Relaxed structures: P4/mmm CoPt(001) on Pbca ZnAs(100)

8 cells of CoPt(001) on 1 of ZnAs(100), with [1-10] along [010]; the film is strained by −0.4% and −4.5% in the plane and +2.7% along its normal. The learned potential PET-MAD placed the film on the substrate, for up to three pairs of terminations. DFT then relaxed up to 6 Å on each side of the interface, with the rest of the substrate held and the rest of the film rigid, and the same atoms of each slab alone.

The interface (32 As, 32 Co, 32 Pt and 32 Zn atoms), relaxed in r2SCAN+rVV10:
128
Lattice="7.2148 0 0 0 7.5307 0 0 0 50.4" pbc="T T F"
As 6.649 0.799 7.087
As 4.177 4.56 7.083
Zn 0.923 2.309 8.187
Zn 2.693 6.079 8.178
Zn 4.716 1.163 8.498
Zn 6.116 4.926 8.487
As 3.153 3.084 8.759
As 0.464 6.848 8.76
As 6.699 3.058 10.143
As 4.129 6.817 10.142
Zn 0.83 0.99 10.769
Zn 2.783 4.752 10.766
Zn 4.444 2.757 11.099
Zn 6.385 6.522 11.097
As 3.075 0.784 11.734
As 0.539 4.55 11.733
As 6.681 0.765 12.972
As 4.141 4.53 12.972
Zn 0.836 2.761 13.53
Zn 2.771 6.526 13.53
Zn 4.444 1.005 13.97
Zn 6.379 4.77 13.97
As 3.074 3.001 14.527
As 0.534 6.766 14.527
As 6.681 3.001 15.803
As 4.141 6.766 15.803
Zn 0.836 1.005 16.36
Zn 2.771 4.77 16.36
Zn 4.444 2.761 16.8
Zn 6.379 6.526 16.8
As 3.074 0.765 17.357
As 0.534 4.53 17.357
As 6.681 0.765 18.633
As 4.141 4.53 18.633
Zn 0.836 2.761 19.19
Zn 2.771 6.526 19.19
Zn 4.444 1.005 19.631
Zn 6.379 4.77 19.631
As 3.074 3.001 20.188
As 0.534 6.766 20.188
As 6.681 3.001 21.464
As 4.141 6.766 21.464
Zn 0.836 1.005 22.021
Zn 2.771 4.77 22.021
Zn 4.444 2.761 22.461
Zn 6.379 6.526 22.461
As 3.074 0.765 23.018
As 0.534 4.53 23.018
As 6.722 0.678 24.286
As 4.099 4.556 24.341
Zn 2.662 6.495 24.695
Zn 0.823 2.756 24.774
Zn 4.508 1.392 25.125
Zn 6.352 4.817 25.243
As 0.557 6.633 25.839
As 2.934 3.119 25.953
As 6.358 2.777 26.683
Zn 2.569 4.561 28.203
Zn 4.41 2.671 28.27
Zn 6.122 4.643 28.324
As 4.468 6.501 28.305
Zn 0.63 6.568 28.266
As 2.531 0.819 28.366
As 0.597 2.682 28.651
Co 4.37 0.79 30.015
Co 2.601 2.688 30.047
Co 0.736 4.639 30.01
Co 2.555 6.477 29.971
Co 0.713 0.791 30.063
Co 6.054 2.691 30.147
Co 4.32 4.596 30.052
Co 6.158 6.495 30.057
Pt 2.539 0.818 31.903
Pt 6.134 0.81 31.937
Pt 0.731 2.706 31.911
Pt 2.525 4.589 31.904
Pt 6.145 4.593 31.919
Pt 0.734 6.47 31.906
Pt 4.331 6.462 31.902
Pt 4.326 2.708 31.968
Co 0.732 0.821 33.806
Co 4.329 0.821 33.813
Co 2.522 2.706 33.815
Co 6.143 2.705 33.82
Co 0.726 4.587 33.805
Co 4.332 4.591 33.805
Co 2.531 6.466 33.8
Co 6.137 6.467 33.809
Pt 2.53 0.823 35.697
Pt 6.138 0.823 35.697
Pt 0.727 2.705 35.697
Pt 4.334 2.705 35.697
Pt 2.53 4.588 35.697
Pt 6.138 4.588 35.697
Pt 0.727 6.471 35.697
Pt 4.334 6.471 35.697
Co 0.727 0.823 37.603
Co 4.334 0.823 37.603
Co 2.53 2.705 37.603
Co 6.138 2.705 37.603
Co 0.727 4.588 37.603
Co 4.334 4.588 37.603
Co 2.53 6.471 37.603
Co 6.138 6.471 37.603
Pt 2.53 0.823 39.508
Pt 6.138 0.823 39.508
Pt 0.727 2.705 39.508
Pt 4.334 2.705 39.508
Pt 2.53 4.588 39.508
Pt 6.138 4.588 39.508
Pt 0.727 6.471 39.508
Pt 4.334 6.471 39.508
Co 0.727 0.823 41.414
Co 4.334 0.823 41.414
Co 2.53 2.705 41.414
Co 6.138 2.705 41.414
Co 0.727 4.588 41.414
Co 4.334 4.588 41.414
Co 2.53 6.471 41.414
Co 6.138 6.471 41.414
Pt 2.53 0.823 43.319
Pt 6.138 0.823 43.319
Pt 0.727 2.705 43.319
Pt 4.334 2.705 43.319
Pt 2.53 4.588 43.319
Pt 6.138 4.588 43.319
Pt 0.727 6.471 43.319
Pt 4.334 6.471 43.319

The strained slab of P4/mmm CoPt(001) alone (32 Co and 32 Pt atoms), relaxed in r2SCAN+rVV10:
64
Lattice="7.2148 0 0 0 7.5307 0 0 0 26.88" pbc="T T F"
Co 4.311 0.782 6.814
Co 0.742 0.858 6.814
Co 2.551 2.745 6.806
Co 6.11 2.66 6.806
Co 0.703 4.547 6.814
Co 4.35 4.623 6.814
Co 2.502 6.425 6.806
Co 6.158 6.511 6.806
Pt 2.526 0.82 8.688
Pt 6.134 0.82 8.696
Pt 0.723 2.702 8.703
Pt 4.33 2.702 8.675
Pt 2.526 4.585 8.696
Pt 6.134 4.585 8.688
Pt 0.723 6.468 8.675
Pt 4.33 6.468 8.703
Co 0.722 0.813 10.576
Co 4.331 0.826 10.576
Co 2.527 2.697 10.577
Co 6.133 2.708 10.577
Co 0.724 4.592 10.576
Co 4.329 4.578 10.576
Co 2.526 6.473 10.577
Co 6.134 6.462 10.577
Pt 2.526 0.82 12.487
Pt 6.134 0.82 12.487
Pt 0.723 2.702 12.487
Pt 4.33 2.702 12.487
Pt 2.526 4.585 12.487
Pt 6.134 4.585 12.487
Pt 0.723 6.468 12.487
Pt 4.33 6.468 12.487
Co 0.723 0.82 14.393
Co 4.33 0.82 14.393
Co 2.526 2.702 14.393
Co 6.134 2.702 14.393
Co 0.723 4.585 14.393
Co 4.33 4.585 14.393
Co 2.526 6.468 14.393
Co 6.134 6.468 14.393
Pt 2.526 0.82 16.298
Pt 6.134 0.82 16.298
Pt 0.723 2.702 16.298
Pt 4.33 2.702 16.298
Pt 2.526 4.585 16.298
Pt 6.134 4.585 16.298
Pt 0.723 6.468 16.298
Pt 4.33 6.468 16.298
Co 0.723 0.82 18.204
Co 4.33 0.82 18.204
Co 2.526 2.702 18.204
Co 6.134 2.702 18.204
Co 0.723 4.585 18.204
Co 4.33 4.585 18.204
Co 2.526 6.468 18.204
Co 6.134 6.468 18.204
Pt 2.526 0.82 20.109
Pt 6.134 0.82 20.109
Pt 0.723 2.702 20.109
Pt 4.33 2.702 20.109
Pt 2.526 4.585 20.109
Pt 6.134 4.585 20.109
Pt 0.723 6.468 20.109
Pt 4.33 6.468 20.109

The interface (32 As, 32 Co, 32 Pt and 32 Zn atoms), relaxed in r2SCAN+rVV10:
128
Lattice="7.2148 0 0 0 7.5307 0 0 0 50.4" pbc="T T F"
As 6.649 0.799 6.986
As 4.177 4.56 6.981
Zn 0.923 2.309 8.085
Zn 2.693 6.079 8.077
Zn 4.716 1.163 8.396
Zn 6.116 4.926 8.386
As 3.153 3.084 8.658
As 0.464 6.848 8.658
As 6.699 3.058 10.042
As 4.129 6.817 10.041
Zn 0.83 0.99 10.668
Zn 2.783 4.752 10.665
Zn 4.444 2.757 10.998
Zn 6.385 6.522 10.995
As 3.075 0.784 11.632
As 0.539 4.55 11.631
As 6.681 0.765 12.871
As 4.141 4.53 12.871
Zn 0.836 2.761 13.428
Zn 2.771 6.526 13.428
Zn 4.444 1.005 13.868
Zn 6.379 4.77 13.868
As 3.074 3.001 14.425
As 0.534 6.766 14.425
As 6.681 3.001 15.701
As 4.141 6.766 15.701
Zn 0.836 1.005 16.258
Zn 2.771 4.77 16.258
Zn 4.444 2.761 16.699
Zn 6.379 6.526 16.699
As 3.074 0.765 17.256
As 0.534 4.53 17.256
As 6.681 0.765 18.532
As 4.141 4.53 18.532
Zn 0.836 2.761 19.089
Zn 2.771 6.526 19.089
Zn 4.444 1.005 19.529
Zn 6.379 4.77 19.529
As 3.074 3.001 20.086
As 0.534 6.766 20.086
As 6.681 3.001 21.362
As 4.141 6.766 21.362
Zn 0.836 1.005 21.919
Zn 2.771 4.77 21.919
Zn 4.444 2.761 22.36
Zn 6.379 6.526 22.36
As 3.074 0.765 22.917
As 0.534 4.53 22.917
As 6.777 0.823 24.18
As 4.042 4.588 24.18
Zn 0.827 2.848 24.821
Zn 2.776 6.612 24.821
Zn 4.537 1.166 25.009
Zn 6.282 4.932 25.008
As 3.101 2.982 25.73
As 0.502 6.748 25.731
As 6.532 3.3 26.908
As 4.283 7.065 26.909
As 2.515 0.74 28.072
Zn 3.479 3.409 28.146
As 1.085 4.505 28.073
Zn 0.118 7.175 28.147
Zn 5.497 1.454 28.186
Zn 5.316 5.218 28.186
Pt 3.617 1.511 30.114
Pt 5.41 3.379 30.102
Pt 7.194 5.276 30.114
Pt 5.401 7.144 30.104
Pt 7.212 1.492 30.161
Pt 1.783 3.367 30.175
Pt 3.599 5.257 30.161
Pt 1.814 7.133 30.174
Co 1.805 1.509 31.999
Co 5.406 1.504 31.988
Co 3.622 3.379 31.99
Co 7.194 3.394 31.975
Co 1.792 5.275 31.999
Co 5.406 5.268 31.987
Co 7.19 7.144 31.99
Co 3.617 7.159 31.975
Pt 3.606 1.507 33.889
Pt 7.209 1.505 33.889
Pt 1.798 3.386 33.877
Pt 5.409 3.388 33.891
Pt 3.603 5.27 33.888
Pt 7.205 5.272 33.889
Pt 1.799 7.151 33.876
Pt 5.403 7.153 33.892
Co 1.798 1.506 35.772
Co 5.406 1.506 35.772
Co 3.602 3.388 35.772
Co 7.21 3.388 35.772
Co 1.798 5.271 35.772
Co 5.406 5.271 35.772
Co 3.602 7.154 35.772
Co 7.21 7.154 35.772
Pt 3.602 1.506 37.677
Pt 7.21 1.506 37.677
Pt 1.798 3.388 37.677
Pt 5.406 3.388 37.677
Pt 3.602 5.271 37.677
Pt 7.21 5.271 37.677
Pt 1.798 7.154 37.677
Pt 5.406 7.154 37.677
Co 1.798 1.506 39.583
Co 5.406 1.506 39.583
Co 3.602 3.388 39.583
Co 7.21 3.388 39.583
Co 1.798 5.271 39.583
Co 5.406 5.271 39.583
Co 3.602 7.154 39.583
Co 7.21 7.154 39.583
Pt 3.602 1.506 41.488
Pt 7.21 1.506 41.488
Pt 1.798 3.388 41.488
Pt 5.406 3.388 41.488
Pt 3.602 5.271 41.488
Pt 7.21 5.271 41.488
Pt 1.798 7.154 41.488
Pt 5.406 7.154 41.488
Co 1.798 1.506 43.394
Co 5.406 1.506 43.394
Co 3.602 3.388 43.394
Co 7.21 3.388 43.394
Co 1.798 5.271 43.394
Co 5.406 5.271 43.394
Co 3.602 7.154 43.394
Co 7.21 7.154 43.394

The strained slab of P4/mmm CoPt(001) alone (32 Co and 32 Pt atoms), relaxed in r2SCAN+rVV10:
64
Lattice="7.2148 0 0 0 7.5307 0 0 0 26.88" pbc="T T F"
Pt 3.602 1.509 6.869
Pt 7.21 1.509 6.869
Pt 1.799 3.391 6.869
Pt 5.406 3.391 6.869
Pt 3.602 5.274 6.869
Pt 7.21 5.274 6.869
Pt 1.799 7.157 6.869
Pt 5.406 7.157 6.869
Co 1.799 1.508 8.683
Co 5.406 1.509 8.683
Co 3.602 3.392 8.683
Co 7.21 3.391 8.683
Co 1.798 5.274 8.683
Co 5.406 5.274 8.683
Co 3.602 7.156 8.683
Co 7.21 7.157 8.683
Pt 3.602 1.509 10.6
Pt 7.21 1.509 10.6
Pt 1.798 3.391 10.6
Pt 5.406 3.391 10.6
Pt 3.602 5.274 10.6
Pt 7.21 5.274 10.6
Pt 1.798 7.157 10.6
Pt 5.406 7.157 10.6
Co 1.798 1.509 12.487
Co 5.406 1.509 12.487
Co 3.602 3.391 12.487
Co 7.209 3.391 12.487
Co 1.798 5.274 12.487
Co 5.406 5.274 12.487
Co 3.602 7.157 12.487
Co 7.209 7.157 12.487
Pt 3.602 1.509 14.393
Pt 7.209 1.509 14.393
Pt 1.798 3.391 14.393
Pt 5.406 3.391 14.393
Pt 3.602 5.274 14.393
Pt 7.209 5.274 14.393
Pt 1.798 7.157 14.393
Pt 5.406 7.157 14.393
Co 1.798 1.509 16.298
Co 5.406 1.509 16.298
Co 3.602 3.391 16.298
Co 7.209 3.391 16.298
Co 1.798 5.274 16.298
Co 5.406 5.274 16.298
Co 3.602 7.157 16.298
Co 7.209 7.157 16.298
Pt 3.602 1.509 18.204
Pt 7.209 1.509 18.204
Pt 1.798 3.391 18.204
Pt 5.406 3.391 18.204
Pt 3.602 5.274 18.204
Pt 7.209 5.274 18.204
Pt 1.798 7.157 18.204
Pt 5.406 7.157 18.204
Co 1.798 1.509 20.109
Co 5.406 1.509 20.109
Co 3.602 3.391 20.109
Co 7.209 3.391 20.109
Co 1.798 5.274 20.109
Co 5.406 5.274 20.109
Co 3.602 7.157 20.109
Co 7.209 7.157 20.109
